Relaxed structures from a DFT study of an O vacancy in amorphous InGaZnO4 of low density (4.75 g/cm³)

They can include metastable forms and reference structures, such as a clean host or a free molecule. Learned potentials proposed many of the starting structures, and made any amorphous part.

A periodic cell (Ga24In24O95Zn24), relaxed in r2SCAN:
167
Lattice="13.6523 0 0 0 13.6523 0 0 0 13.6523" pbc="T T T"
In 5.713 2.571 0.008
Ga 8.127 8.165 0.011
Zn 7.869 5.068 0.243
O 6.081 0.606 0.398
O 13.157 10.442 0.399
In 11.07 9.941 0.498
In 1.922 1.771 0.709
O 9.745 5.192 0.673
O 11.368 7.882 0.674
Zn 9.661 13.282 0.742
O 1.899 6.176 0.829
O 8.812 9.651 0.824
Ga 0.417 5.093 1.157
O 7.511 6.939 1.214
In 5.324 7.505 1.161
Ga 7.316 10.679 1.187
O 11.124 12.155 1.165
O 6.717 3.908 1.269
O 4.048 2.154 1.412
O 7.904 12.394 1.365
O 0.792 3.331 1.497
O 3.607 8.688 1.501
Zn 4.965 0.221 1.893
Ga 2.127 7.621 1.972
O 0.563 8.483 2.084
Ga 0.138 10.332 2.189
O 3.834 12.392 2.171
O 13.643 12.3 2.305
O 9.423 0.603 2.442
Ga 9.717 5.236 2.497
In 12.301 7.664 2.588
O 6.285 10.091 2.572
O 13.339 5.821 2.67
In 4.136 10.373 2.657
O 1.895 1.228 2.753
Zn 10.573 1.985 2.903
In 1.912 12.839 2.92
Ga 6.535 4.273 3.035
Zn 11.932 12.948 3.038
Ga 7.991 13.27 2.986
O 12.282 1.248 3.099
O 1.889 10.638 3.051
O 10.459 6.756 3.156
O 5.567 7.306 3.208
Zn 7.548 7.315 3.188
O 6.393 0.42 3.303
In 3.458 2.988 3.267
O 12.28 9.796 3.259
O 10.265 3.737 3.35
In 0.259 2.469 3.541
O 4.785 4.678 3.52
O 7.981 5.388 3.499
O 2.52 6.72 3.558
Ga 4.249 6.4 4.122
O 1.871 3.771 4.175
Zn 7.453 10.15 4.217
O 8.309 11.965 4.26
O 7.042 3.116 4.426
In 0.86 5.598 4.427
O 8.443 8.391 4.46
Ga 6.154 1.539 4.694
O 3.835 10.031 4.741
O 4.308 1.812 4.751
O 13.079 4.054 4.891
Ga 2.132 10.699 4.929
Zn 11.188 4.031 5.019
O 2.193 12.573 5.016
O 11.237 12.772 4.966
In 10.24 7.264 5.145
O 12.328 7.568 5.121
Zn 12.756 9.582 5.121
O 0.348 1.405 5.511
In 8.038 4.632 5.621
Ga 9.557 12.311 5.587
O 4.183 7.148 5.806
O 6.385 9.62 5.77
O 9.998 5.271 5.923
O 0.892 9.916 5.918
Ga 4.679 8.964 5.99
Ga 1.449 0.065 6.239
In 12.158 0.531 6.29
Zn 7.612 8.038 6.293
O 6.04 0.845 6.404
O 11.371 2.52 6.374
O 0.995 6.223 6.388
Zn 13.461 3.142 6.526
Ga 4.294 1.641 6.611
O 7.06 6.178 6.621
O 9.132 10.894 6.693
O 9.289 0.083 6.793
O 9.596 8.109 6.963
In 13.052 7.393 7.141
O 12.266 9.513 7.105
O 0.064 12.886 7.115
O 2.76 0.919 7.272
O 8.224 3.318 7.261
Zn 7.298 10.425 7.348
O 4.965 3.172 7.366
In 2.588 7.289 7.394
Zn 10.137 3.328 7.644
O 3.883 8.999 7.659
In 7.474 0.207 7.784
In 10.536 10.158 7.989
In 0.475 10.285 8.047
Ga 6.647 3.142 8.184
O 6.967 8.667 8.214
O 6.678 12.021 8.177
O 0.442 3.047 8.287
O 0.923 8.243 8.286
O 11.611 6.45 8.424
Ga 9.969 7.275 8.522
Zn 10.328 13.562 8.474
O 12.03 0.751 8.559
O 2.831 5.672 8.643
Zn 4.117 4.323 8.686
In 6.735 6.539 8.655
Zn 1.822 1.656 8.858
Zn 1.288 4.654 9.047
Zn 5.14 8.973 9.138
O 11.073 11.827 9.144
O 6.898 1.64 9.178
O 11.06 3.655 9.274
O 6.117 4.541 9.314
In 13.159 12.647 9.348
O 8.717 6.263 9.406
Zn 12.56 2.394 9.481
O 10.265 8.791 9.562
O 2.912 3.064 9.67
Ga 11.7 5.264 9.869
O 9.022 13.642 9.851
O 0.955 0.384 10.055
O 5.416 7.25 10.072
In 6.728 11.713 10.184
O 13.484 5.187 10.283
O 5.197 10.358 10.469
O 8.531 10.876 10.709
In 7.857 1.171 11.055
Ga 9.579 9.439 11.128
Zn 6.391 4.091 11.177
Ga 8.993 6.227 11.229
In 10.205 12.319 11.197
O 13.323 2.582 11.35
O 10.753 5.8 11.409
O 6.428 13.312 11.409
Ga 3.091 3.107 11.468
O 12.231 12.935 11.589
Ga 0.652 1.041 11.734
Zn 5.776 6.88 11.848
Ga 0.1 4.313 11.888
O 7.447 5.615 12.026
O 8.958 7.937 12.039
O 4.714 3.603 12.125
O 1.946 4.444 12.111
O 7.345 2.758 12.194
Zn 5.633 9.945 12.187
O 10.695 10.438 12.171
O 2.393 1.663 12.33
O 8.859 13.434 12.655
Zn 3.05 5.596 13.095
O 6.311 8.464 13.121
Ga 7.003 12.964 13.168
O 12.954 5.132 13.326
O 4.749 6.234 13.316
Zn 11.251 6.157 13.377
O 6.314 11.237 13.388
O 0.508 0.382 13.46
In 12.87 12.444 13.597

A periodic cell (Ga24In24O95Zn24), relaxed in HSE06:
167
Lattice="13.6523 0 0 0 13.6523 0 0 0 13.6523" pbc="T T T"
Zn 7.868 5.078 0.218
In 12.893 12.469 0.198
O 6.046 0.59 0.355
In 11.068 9.944 0.489
O 13.14 10.445 0.471
In 1.913 1.774 0.665
O 9.734 5.216 0.663
O 11.37 7.898 0.658
O 1.869 6.169 0.792
O 8.785 9.668 0.788
Zn 9.634 13.255 0.855
Ga 0.399 5.078 1.142
In 5.291 7.474 1.107
O 6.699 3.916 1.237
O 7.486 6.966 1.153
Ga 7.304 10.696 1.197
O 11.088 12.109 1.287
O 4.044 2.152 1.401
O 0.774 3.318 1.484
O 3.6 8.683 1.478
O 7.867 12.395 1.451
Zn 4.952 0.197 1.861
Ga 2.121 7.604 1.935
O 0.565 8.464 2.08
O 3.818 12.359 2.132
Ga 0.139 10.296 2.244
O 13.626 12.28 2.39
Ga 9.724 5.247 2.482
O 9.391 0.583 2.551
In 12.297 7.662 2.56
O 6.265 10.1 2.569
In 4.121 10.355 2.647
O 1.891 1.223 2.723
O 13.339 5.833 2.651
Zn 10.559 1.969 2.938
In 1.921 12.842 2.89
Ga 6.529 4.279 3.003
O 5.556 7.277 3.138
Zn 7.538 7.312 3.135
O 1.888 10.635 3.059
Zn 11.892 12.915 3.119
Ga 7.948 13.256 3.068
O 12.266 1.228 3.201
In 3.445 2.997 3.225
O 10.473 6.761 3.154
O 6.349 0.431 3.303
O 10.306 3.748 3.292
O 12.309 9.745 3.316
In 0.265 2.471 3.51
O 4.782 4.673 3.494
O 7.979 5.384 3.463
O 2.525 6.705 3.514
O 1.866 3.786 4.112
Ga 4.248 6.399 4.084
Zn 7.413 10.134 4.227
O 7.02 3.129 4.406
In 0.868 5.599 4.394
O 8.415 8.374 4.432
O 8.255 11.973 4.367
Ga 6.093 1.578 4.662
O 3.854 10.047 4.734
O 4.265 1.881 4.767
O 13.098 4.069 4.872
Ga 2.153 10.721 4.928
Zn 11.205 4.059 4.971
O 2.239 12.592 4.976
O 11.199 12.775 5.012
In 10.227 7.264 5.137
O 12.302 7.545 5.186
Zn 12.797 9.526 5.172
O 0.389 1.46 5.481
In 8.014 4.643 5.602
Ga 9.546 12.294 5.655
O 4.182 7.158 5.76
O 6.39 9.609 5.806
O 9.971 5.263 5.868
O 0.95 9.894 5.926
Ga 4.673 8.969 5.991
Ga 1.48 0.106 6.164
In 12.168 0.6 6.182
O 5.965 0.796 6.334
O 11.355 2.55 6.311
O 1.008 6.242 6.338
Zn 7.6 8.006 6.28
Zn 13.487 3.169 6.513
Ga 4.259 1.643 6.615
O 7.024 6.158 6.617
O 9.22 10.882 6.787
O 9.255 0.049 6.875
O 9.559 8.075 6.933
O 0.063 12.89 6.918
O 8.215 3.336 7.226
In 13.061 7.346 7.16
O 12.318 9.487 7.165
O 2.739 0.908 7.284
O 5.001 3.094 7.434
In 2.612 7.227 7.367
Zn 7.376 10.376 7.386
Zn 10.136 3.357 7.597
O 3.864 8.963 7.649
In 7.374 0.17 7.666
In 0.589 10.178 8.06
In 10.672 10.263 8.076
Ga 6.697 3.11 8.216
O 6.957 8.649 8.236
O 6.728 11.987 8.202
O 0.44 3.042 8.284
O 0.954 8.158 8.299
O 12.092 0.767 8.388
O 11.605 6.485 8.452
Ga 9.976 7.344 8.517
Zn 10.352 13.626 8.514
O 2.839 5.609 8.596
In 6.745 6.522 8.648
Zn 4.133 4.268 8.725
Zn 1.784 1.628 8.915
In 13.298 12.651 9.011
O 7.064 1.575 9.138
Zn 1.302 4.616 9.103
Zn 5.127 8.952 9.135
O 11.052 3.678 9.23
O 11.226 11.916 9.217
O 6.154 4.508 9.325
Zn 12.526 2.385 9.442
O 8.721 6.327 9.396
O 10.28 8.858 9.558
O 2.898 3.032 9.687
Ga 11.681 5.268 9.872
O 5.382 7.204 10.023
O 0.845 0.344 10.059
O 9.528 0.335 10.16
In 6.745 11.677 10.206
O 13.456 5.127 10.304
O 5.207 10.351 10.473
O 8.637 11.022 10.619
In 7.969 1.197 11.078
Ga 9.593 9.554 11.11
Zn 6.367 4.09 11.204
Ga 8.979 6.304 11.212
In 10.386 12.464 11.315
O 13.203 2.507 11.361
O 10.725 5.837 11.395
O 6.546 13.324 11.363
Ga 3.036 3.002 11.493
Ga 0.295 0.834 11.785
Zn 5.752 6.898 11.811
Ga 0.051 4.213 11.895
O 12.329 13.158 11.912
O 7.443 5.656 12.004
O 8.923 8.036 11.985
O 4.677 3.535 12.115
O 1.9 4.377 12.097
O 7.336 2.753 12.19
Zn 5.529 9.999 12.237
O 10.719 10.524 12.181
O 2.272 1.589 12.3
O 8.874 13.427 12.764
Zn 2.988 5.584 13.031
O 6.25 8.482 13.088
Ga 7.037 12.988 13.154
O 12.929 5.085 13.321
O 4.683 6.25 13.251
Zn 11.25 6.149 13.36
O 6.349 11.263 13.368
O 0.529 0.359 13.591
In 5.705 2.558 13.65
Ga 8.073 8.209 13.609
